Relaxed structures: amorphous As40Ge20Se40

A learned potential made each cell by melting and quenching, and DFT then relaxed it at 0 K.

A cell of the glass, with its volume free (As40Ge20Se40), relaxed in r2SCAN+rVV10:
100
Lattice="14.1125 0 0 0 14.1125 0 0 0 14.1125" pbc="T T T"
As 9.256 4.114 0.033
As 5.135 13.317 0.118
Se 12.312 1.017 0.246
As 1.448 13.154 0.176
As 8.806 12.439 0.346
Ge 0.332 4.384 0.733
Se 4.959 6.849 0.887
Se 12.259 11.275 0.884
Se 1.222 6.581 1.051
As 2.105 1.173 1.282
Se 11.74 6.772 1.647
As 2.294 9.878 1.839
Ge 13.833 1.204 2.03
Se 7.582 1.473 2.227
Ge 9.034 3.427 2.383
As 2.085 12.225 2.415
As 4.537 12.429 2.365
Se 8.577 8.928 2.629
Se 4.731 3.948 2.658
Ge 4.539 8.908 2.68
Se 13.649 3.498 2.765
Ge 11.191 12.832 2.794
As 0.161 9.055 2.973
Ge 9.876 7.014 3.122
Se 8.077 5.422 3.294
As 1.095 6.792 3.46
Ge 5.732 2.013 3.595
As 10.745 2.244 3.737
Se 13.393 13.726 3.705
Se 4.376 0.109 3.99
Se 3.305 7.409 4.213
Se 7.366 11.776 4.276
Se 11.355 10.999 4.514
Ge 9.153 10.204 4.591
Ge 5.572 10.186 4.674
Se 2.305 3.858 5.044
As 4.551 4.698 4.968
Se 11.312 7.384 4.978
Se 0.602 10.345 4.961
Se 11.64 3.915 5.199
As 8.949 1.843 5.435
Se 5.841 2.774 5.828
Se 6.55 8.235 5.831
Se 10.133 13.931 5.879
As 3.977 11.252 6.312
Se 0.146 6.798 6.584
As 8.325 5.176 6.716
Ge 9.797 7.142 6.821
As 8.469 9.268 6.796
Ge 1.135 8.966 6.877
As 10.118 3.417 7.001
Ge 1.671 4.981 7.023
As 6.59 13.668 6.96
As 1.409 12.854 7.055
As 3.562 8.974 7.212
As 3.167 0.511 7.428
Se 13.473 0.029 7.473
As 8.882 12.999 7.726
As 5.69 11.664 8.015
Se 3.628 5.823 8.083
As 0.33 3.405 8.337
Se 11.289 6.842 8.692
As 14.069 9.813 8.878
As 5.04 13.865 8.935
Se 7.72 5.446 9.02
Se 9.521 0.689 9.187
Ge 2.043 1.8 9.181
As 1.263 11.871 9.347
As 3.585 9.739 9.582
Se 5.448 8.148 9.682
As 13.42 13.382 9.755
Se 0.538 4.838 10.199
Ge 2.914 5.013 10.222
Ge 9.827 5.617 10.164
As 1.525 8.436 10.279
Se 3.84 2.821 10.398
Se 10.826 3.525 10.567
Se 0.705 0.856 10.947
As 8.054 13.876 10.867
Se 10.247 10.825 11.661
Se 6.188 11.033 11.68
As 6.423 8.615 11.798
Se 7.437 1.727 12.023
Se 6.516 5.311 12.003
As 9.82 7.058 12.201
Se 0.8 9.645 12.278
As 2.929 6.132 12.396
As 9.95 13.132 12.352
Ge 9.81 2.25 12.492
As 3.311 12.365 12.848
Se 12.975 4.461 12.99
Ge 4.348 8.063 13.019
Ge 12.914 13.017 13.243
As 4.669 4.812 13.526
Ge 2.828 10 13.502
Se 1.854 2.874 13.74
As 7.956 6.214 13.666
Ge 11.109 5.631 13.782
As 10.145 10.346 14.026
As 6.61 11.306 14.025

A cell of the glass, with its volume free (As40Ge20Se40), relaxed in r2SCAN+rVV10:
100
Lattice="14.134 0 0 0 14.134 0 0 0 14.134" pbc="T T T"
Se 1.016 2.672 0.108
Se 10.741 7.032 0.186
As 4.254 4.697 0.327
Se 6.221 6.07 0.559
Ge 12.776 8.244 0.634
Se 3.711 13.579 0.937
Se 8.61 11.324 1.317
Se 2.194 9.704 1.352
Ge 1.703 7.366 1.556
As 12.016 10.382 1.552
Se 10.472 0.516 1.65
Se 0.782 12.783 1.705
Ge 2.255 1.325 1.871
Ge 6.684 2.145 1.949
As 4.362 2.989 2.137
Se 11.984 4.022 2.057
Se 8.294 3.825 2.349
Se 8.259 7.671 2.253
Se 13.705 7.09 2.516
Ge 8.91 13.232 2.717
Ge 10.29 2.586 2.838
As 4.727 8.447 2.887
Se 3.319 6.421 2.977
As 13.98 11.015 2.991
As 9.204 9.752 3.116
Se 6.804 0.166 3.21
Se 6.012 11.178 3.214
As 6.669 7.454 4.089
Se 1.385 3.827 4.244
Se 12.884 12.791 4.285
Ge 3.719 3.433 4.578
As 3.131 9.46 4.571
As 7.297 9.802 4.736
As 4.17 11.737 4.65
Se 2.132 0.228 4.942
Se 9.15 12.306 4.922
Se 10.788 1.939 5.056
As 0.45 1.902 5.342
As 11.892 9.263 5.309
Se 10.822 5.739 5.396
As 4.209 1.222 5.598
Ge 11.393 11.724 5.769
Se 4.62 5.179 5.91
Se 14.128 9.058 6.111
As 4.438 8.984 6.601
Ge 10.672 3.727 6.664
As 5.436 11.282 6.751
Ge 10.874 7.631 6.903
Ge 1.33 2.201 7.619
As 1.842 12.37 7.56
As 9.416 14.115 7.591
As 5.346 3.72 7.731
Se 8.629 3.655 7.846
Se 8.844 8.53 7.762
As 3.73 1.86 7.924
As 11.525 12.85 7.962
Se 12.125 2.679 8.275
Se 4.155 12.667 8.257
Ge 13.983 8.451 8.42
Se 0.694 0.098 8.626
As 6 7.004 8.589
Se 12.201 6.932 8.745
Ge 3.161 9.161 8.716
As 14.11 3.903 8.802
As 9.331 11.978 8.814
Se 1.803 7.209 8.952
Ge 8.94 1.707 9.289
As 8.339 6.819 9.431
As 4.678 5.174 9.661
As 1.905 11.108 9.688
Se 6.662 1.254 9.779
Se 13.744 10.297 9.875
As 5.32 8.972 9.96
Ge 7.292 13.123 10.563
Se 10.494 12.26 10.966
As 0.385 3.137 11.143
As 6.613 4.464 11.05
As 10.789 4.951 11.066
As 10.277 1.61 11.368
As 13.308 0.91 11.5
As 8.368 8.127 11.591
Se 3.742 1.707 11.818
As 10.678 7.303 11.936
Se 1.066 13.453 11.902
Se 4.59 7.916 11.984
Se 5.514 12.315 12.088
As 13.032 4.859 12.187
As 9.111 13.726 12.268
Ge 6.562 6.586 12.356
Ge 5.292 3.261 12.715
As 0.094 8.179 12.708
As 9.597 3.562 12.76
As 1.768 9.996 13.134
Ge 4.838 0.089 13.186
Se 1.606 6.496 13.487
Ge 0.345 11.983 13.599
Se 6.855 1.595 13.683
Se 12.118 11.65 13.674
Ge 11.866 3.406 13.838
As 13.195 1.324 13.965

A cell of the glass, with its volume free (As40Ge20Se40), relaxed in r2SCAN+rVV10:
100
Lattice="14.1457 0 0 0 14.1457 0 0 0 14.1457" pbc="T T T"
As 0.967 5.23 0.209
Ge 2.337 8.948 0.151
Se 13.892 12.789 0.47
As 11.149 6.932 0.792
Se 7.567 6.689 0.9
Ge 13.987 0.939 1.052
Ge 5.461 7.848 1.242
As 11.79 4.599 1.304
As 7.757 10.646 1.398
As 1.758 7.068 1.723
Se 5.706 13.916 1.841
Se 1.941 1.657 1.931
Se 9.685 3.67 1.949
Se 2.422 10.697 1.864
Se 3.951 6.284 2.292
As 9.312 7.543 2.353
As 5.726 9.867 2.593
Se 9.638 13.561 2.743
Se 12.615 1.589 2.909
Ge 7.458 12.622 2.853
Se 12.719 7.854 3.36
Ge 12.698 5.445 3.498
Ge 9.368 5.368 3.598
Ge 0.545 2.391 3.719
Se 7.212 1.756 3.926
As 2.126 9.49 3.944
Se 0.728 4.719 4.154
As 6.936 8.564 4.323
As 9.415 0.97 4.539
Se 0.265 10.738 4.801
Se 7.365 5.48 4.868
Se 11.139 4.863 5.152
As 8.45 10.303 5.19
As 6.887 12.203 5.249
Se 3.263 0.099 5.274
As 3.813 10.796 5.274
Ge 13.436 8.69 5.5
Ge 7.191 3.272 5.713
Ge 1.184 1.172 5.774
Ge 5.147 8.881 6.016
Se 4.946 3.551 6.357
As 8.353 13.793 6.398
Ge 10.108 7.499 6.465
Se 3.994 6.871 6.627
Se 13.759 13.852 6.709
As 12.027 1.438 6.751
Se 0.447 7.183 6.812
Se 11.777 9.409 7.048
Ge 4.04 1.476 7.053
As 10.361 12.561 7.118
Se 9.035 3.216 7.206
As 2.739 11.448 7.427
Se 1.972 2.668 7.505
As 8.435 9.374 7.489
Se 12.835 3.379 7.92
As 5.954 6.504 8.003
Se 10.716 6.184 8.345
As 6.127 9.029 8.272
As 4.992 12.076 8.359
As 11.005 0.247 8.663
Ge 12.819 7.541 8.68
Se 5.137 0.379 8.777
As 8.843 1.485 8.9
As 9.57 11.084 8.937
As 3.087 9.65 9.175
Se 0.948 5.224 9.347
Ge 0.346 2.745 9.658
As 5.979 3.608 9.906
As 13.505 11.447 9.957
As 0.789 9.494 10.117
Se 7.905 12.355 10.104
Se 5.024 5.842 10.184
As 10.014 3.137 10.344
As 8.096 4.775 10.323
Se 4.135 11.389 10.493
Se 0.57 13.404 10.719
As 1.804 6.508 11.103
As 9.721 7.739 11.062
As 11.643 9.464 11.292
Se 12.161 5.265 11.729
Se 7.608 8.764 11.679
Se 10.982 13.157 11.909
Ge 5.328 2.729 12.143
Ge 8.246 11.003 12.077
Se 5.495 0.324 12.252
Se 2.93 2.866 12.284
Se 9.384 2.113 12.468
As 0.929 10.195 12.487
Ge 13.233 13.748 12.522
As 13.939 6.59 12.622
Ge 8.386 4.258 12.714
As 2.979 5.173 12.905
Ge 10.119 6.145 12.89
As 10.586 11.029 12.934
Se 13.286 1.925 13.167
As 13.14 8.882 13.249
Se 4.517 8.536 13.325
As 6.508 11.674 13.661
Se 6.351 3.882 13.949
As 7.096 14.082 13.997

A cell of the glass, with its volume free (As40Ge20Se40), relaxed in r2SCAN+rVV10:
100
Lattice="14.0333 0 0 0 14.0333 0 0 0 14.0333" pbc="T T T"
As 8.515 7.514 0.006
As 8.656 1.744 0.13
Se 8.81 13.356 0.24
Se 12.443 12.393 0.376
As 5.263 1.977 0.523
As 11.016 2.5 0.547
Ge 5.389 5.494 1.025
Ge 11.651 6.38 1.045
Ge 0.117 13.844 1.068
As 9.891 4.621 1.28
As 2.99 2.414 1.514
Se 3.005 4.674 1.622
As 2.357 13.027 1.685
As 9.343 9.831 1.829
Ge 10.62 13.162 1.775
Se 13.834 5.845 1.871
As 11.41 8.558 2.089
Se 0.35 9.575 2.358
As 11.158 1.35 2.75
Se 6.312 10.507 2.763
Ge 2.27 10.879 2.904
As 13.585 1.093 3.072
Ge 7.657 8.439 3.099
Se 3.877 7.37 3.193
Se 10.016 11.551 3.415
Se 7.813 1.694 3.498
Ge 4.32 9.628 3.504
Se 4.741 13.428 3.46
As 0.24 7.454 3.636
Se 7.532 5.34 4.107
As 3.111 1.099 4.269
Se 13.294 13.08 4.303
As 10.778 3.819 4.416
As 11.956 8.137 4.391
Ge 6.3 0.436 4.893
Ge 3.854 5.448 4.926
Se 1.717 3.907 5.112
As 8.429 3.332 5.197
Ge 2.111 11.494 5.292
Se 8.478 8.875 5.466
Se 11.103 6.009 5.606
Se 4.799 2.089 5.721
Ge 8.683 6.595 5.767
Se 10.338 0.478 6.033
Se 0.325 10.083 6.006
Se 4.075 10.138 6.028
As 11.908 2.366 6.199
Se 7.31 12.817 6.333
As 2.311 13.709 6.329
As 13.868 13.941 6.476
As 2.824 6.819 6.818
As 6.041 4.883 7.314
Ge 2.058 4.584 7.373
Ge 13.37 11.698 7.428
Ge 5.613 11.556 7.452
As 5.096 7.16 7.65
Se 11.072 11.145 7.593
Se 8.314 5.581 7.878
Ge 9.546 1.17 8.15
Se 13.867 4.773 8.208
Se 11.116 2.927 8.408
Se 7.276 1.88 8.571
Se 6.79 9.827 8.601
As 3.372 2.949 8.713
Se 12.655 7.879 8.971
Se 4.072 12.578 8.963
As 1.897 9.791 9.124
As 0.561 11.805 9.526
As 5.275 4.259 9.624
Ge 11.445 9.874 9.588
Se 9.567 13.453 9.761
As 4.586 6.658 10.01
Se 0.752 1.156 10.142
As 9.383 8.743 10.344
Ge 0.456 4.566 10.477
Ge 0.415 8.35 10.475
As 3.777 10.684 10.521
Ge 7.833 0.827 10.642
As 7.91 10.758 10.569
Se 6.909 6.839 10.669
As 2.225 2.922 10.869
As 12.726 11.389 11.085
Se 1.442 6.464 11.491
Se 12.59 3.815 11.717
As 13.113 1.441 11.828
Se 8.994 2.467 11.871
Se 6.368 13.529 11.949
As 2.295 11.971 12.073
As 13.493 9.474 12.415
Se 6.603 10.275 12.53
As 11.483 6.707 12.621
As 4.323 0.627 12.699
Ge 6.5 7.904 12.74
As 10.16 8.848 12.723
As 9.336 5.432 12.985
Se 5.513 3.868 13.144
Se 1.673 9.982 13.24
Se 0.597 1.738 13.737
Se 4.446 7.366 13.672
As 3.915 12.463 13.88

A cell of the glass, with its volume free (As40Ge20Se40), relaxed in r2SCAN+rVV10:
100
Lattice="14.0598 0 0 0 14.0598 0 0 0 14.0598" pbc="T T T"
Se 10.924 2.214 0.145
Se 8.991 7.859 0.207
Se 10.966 11.942 0.188
Ge 8.618 11.389 0.263
As 2.562 3.621 0.391
As 2.294 1.169 0.593
Se 12.484 8.507 0.59
Ge 5.579 8.722 0.591
Ge 2.488 10.62 0.787
Se 0.496 11.939 1.013
As 13.914 1.216 1.259
As 2.173 8.258 1.382
Se 7.924 13.365 1.445
As 7.809 9.411 1.561
Se 4.27 11.717 1.979
As 0.212 3.501 2.07
Se 11.415 5.546 2.065
Ge 13.352 10.232 2.094
As 4.429 4.055 2.208
Ge 10.524 7.809 2.174
Se 7.669 5.666 2.372
As 4.285 8.106 2.663
Se 5.876 2.236 3.058
Se 0.701 8.695 3.23
As 1.5 2.069 3.684
As 4.613 10.238 3.834
Ge 7.364 3.877 3.9
Se 11.894 10.768 3.908
As 11.357 13.123 4.076
Se 1.888 5.689 4.167
As 3.281 3.68 4.32
As 10.938 5.016 4.329
As 7.328 7.07 4.309
Se 9.518 3.04 4.409
As 13.359 3.035 4.37
As 2.464 10.763 5.075
As 13.573 13.585 5.164
Se 7.722 13.973 5.3
As 13.999 5.155 5.524
Se 6.273 5.261 5.563
As 9.365 6.539 5.674
Ge 3.538 7.094 5.651
As 8.591 10.285 5.777
Ge 9.633 12.576 5.86
As 10.573 8.728 5.986
Se 1.842 8.786 6.329
As 1.754 1.813 6.612
Se 13.802 11.775 6.793
As 13.395 1.269 6.964
Ge 3.851 11.455 7.027
As 4.527 13.835 7.11
As 5.344 9.464 7.228
Ge 1.197 4.077 7.422
Ge 8.009 0.614 7.576
Se 11.486 4.781 7.613
Se 3.188 5.508 7.714
Se 7.809 2.969 8.01
Se 10.129 13.667 7.962
As 7.565 10.289 8.077
As 8.204 7.886 8.269
Ge 0.333 13.527 8.337
As 10.645 8.224 8.403
As 2.636 0.549 8.57
Se 13.988 7.479 8.617
Se 6.212 13.67 8.84
Ge 9.802 3.783 9.012
Se 2.696 11.09 9.102
Ge 2.297 7.288 9.227
As 4.094 9.178 9.393
As 10.647 10.495 9.398
Ge 12.838 5.532 9.465
Se 0.435 3.834 9.719
As 13.148 10.648 9.656
Se 5.639 6.226 10.059
Se 11.058 2.238 10.286
Se 13.423 12.925 10.422
As 7.689 7.414 10.632
Ge 9.284 5.494 10.718
As 4.123 0.021 11.314
Se 11.53 6.095 11.392
As 5.288 2.245 11.476
Se 2.213 6.628 11.539
As 9.802 9.387 11.468
Se 8.478 0.344 11.717
Se 13.581 9.67 11.784
As 2.978 3.254 11.929
Ge 4.492 7.18 11.956
Se 8.065 10.97 12.012
As 1.97 1.012 12.203
Ge 9.667 2.327 12.236
As 4.973 9.586 12.295
Se 8.279 4.258 12.449
Se 2.801 10.622 12.5
Se 0.016 3.908 12.835
As 13.056 1.813 13.045
Ge 11.602 10.039 12.989
Se 5.239 12.828 13.041
Ge 6.983 0.265 13.551
Se 5.846 2.298 13.811
Se 5.561 6.385 13.905

A cell of the glass, with its volume free (As40Ge20Se40), relaxed in r2SCAN+rVV10:
100
Lattice="14.0685 0 0 0 14.0685 0 0 0 14.0685" pbc="T T T"
As 8.742 1.788 0.426
As 7.187 8.936 0.781
Ge 10.818 4.51 0.939
As 10.56 10.751 0.952
Ge 1.949 11.728 1.068
Se 0.057 10.292 1.247
Se 10.753 13.104 1.354
As 8.382 13.583 1.416
As 7.531 6.485 1.453
Se 1.425 14.004 1.547
Ge 5.096 1.772 1.65
Se 7.056 3.05 1.635
Se 3.518 3.519 1.75
Se 10.474 2.401 1.986
Se 4.268 7.119 2.002
As 12.299 5.822 2.323
Se 8.611 10.213 2.255
Se 3.717 11.008 2.46
As 0.587 8.452 2.688
As 10.813 7.657 3.038
As 0.369 3.517 3.113
Ge 2.985 8.823 3.067
Se 4.999 0.081 3.282
As 8.82 6.212 3.55
As 1.279 5.663 4.081
As 12.247 4.147 4.178
Ge 5.07 6.755 4.233
As 12.685 11.184 4.293
As 0.351 12.891 4.623
Se 7.236 7.701 4.681
As 9.283 12.824 4.782
As 1.771 2.351 4.853
As 12.74 0.576 4.954
Se 7.888 2.467 5.022
Se 4.881 4.533 5.036
As 14.057 9.287 4.99
Ge 12.21 7.63 5.097
Ge 6.155 0.838 5.219
Se 3.604 8.295 5.323
As 13.467 5.617 5.717
Se 9.587 10.612 5.789
As 2.581 4.531 5.872
Se 3.528 12.016 6.036
As 7.173 12.885 6.064
As 13.99 2.077 6.498
As 10.994 13.661 6.469
As 11.768 11.296 6.581
Se 4.533 1.513 6.858
Se 10.682 7.727 6.919
Ge 1.354 12.592 6.874
Ge 8.443 2.155 7.329
Se 10.608 3.012 7.457
Se 6.338 9.87 7.804
As 1.16 0.673 8.103
Ge 4.389 11.208 8.074
As 7.984 13.903 8.14
As 0.676 10.817 8.544
Se 6.981 3.721 8.649
As 12.451 7.81 8.566
Ge 5.704 0.565 8.722
Se 2.748 9.753 8.941
As 13.047 13.901 9.024
Se 4.344 6.877 9.149
Se 8.275 7.248 9.345
Se 0.939 4.581 9.602
Ge 6.217 8.303 9.636
Se 11.528 5.81 9.734
Se 11.266 9.508 9.753
Se 4.567 12.853 9.79
Ge 10.646 3.121 9.956
Se 3.818 3.294 10.013
As 6.02 2.337 10.429
As 0.322 12.465 10.489
Ge 8.276 5.098 10.587
As 12.638 1.587 10.673
Se 9.093 1.309 10.789
Ge 1.123 2.391 10.797
Se 0.748 8.412 10.896
Ge 4.349 5.44 11.019
As 10.81 12.25 11.214
Ge 0.736 6.072 11.421
Ge 12.734 9.301 11.608
Se 6.059 9.475 11.712
As 2.129 13.663 11.9
Ge 12.421 5.91 11.969
As 10.861 0.503 12.172
Se 6.32 5.263 12.235
As 12.934 11.645 12.364
As 8.247 8.875 12.565
Se 2.719 5.955 12.759
Ge 9.288 11.158 12.937
Se 2.662 11.528 12.864
Se 11.897 3.834 12.982
Se 11.772 7.825 13.236
As 1.069 2.853 13.275
Se 7.568 12.758 13.336
As 3.541 3.089 13.392
As 0.392 0.481 13.502
Se 4.564 0.803 13.602
Se 9.066 5.607 13.884
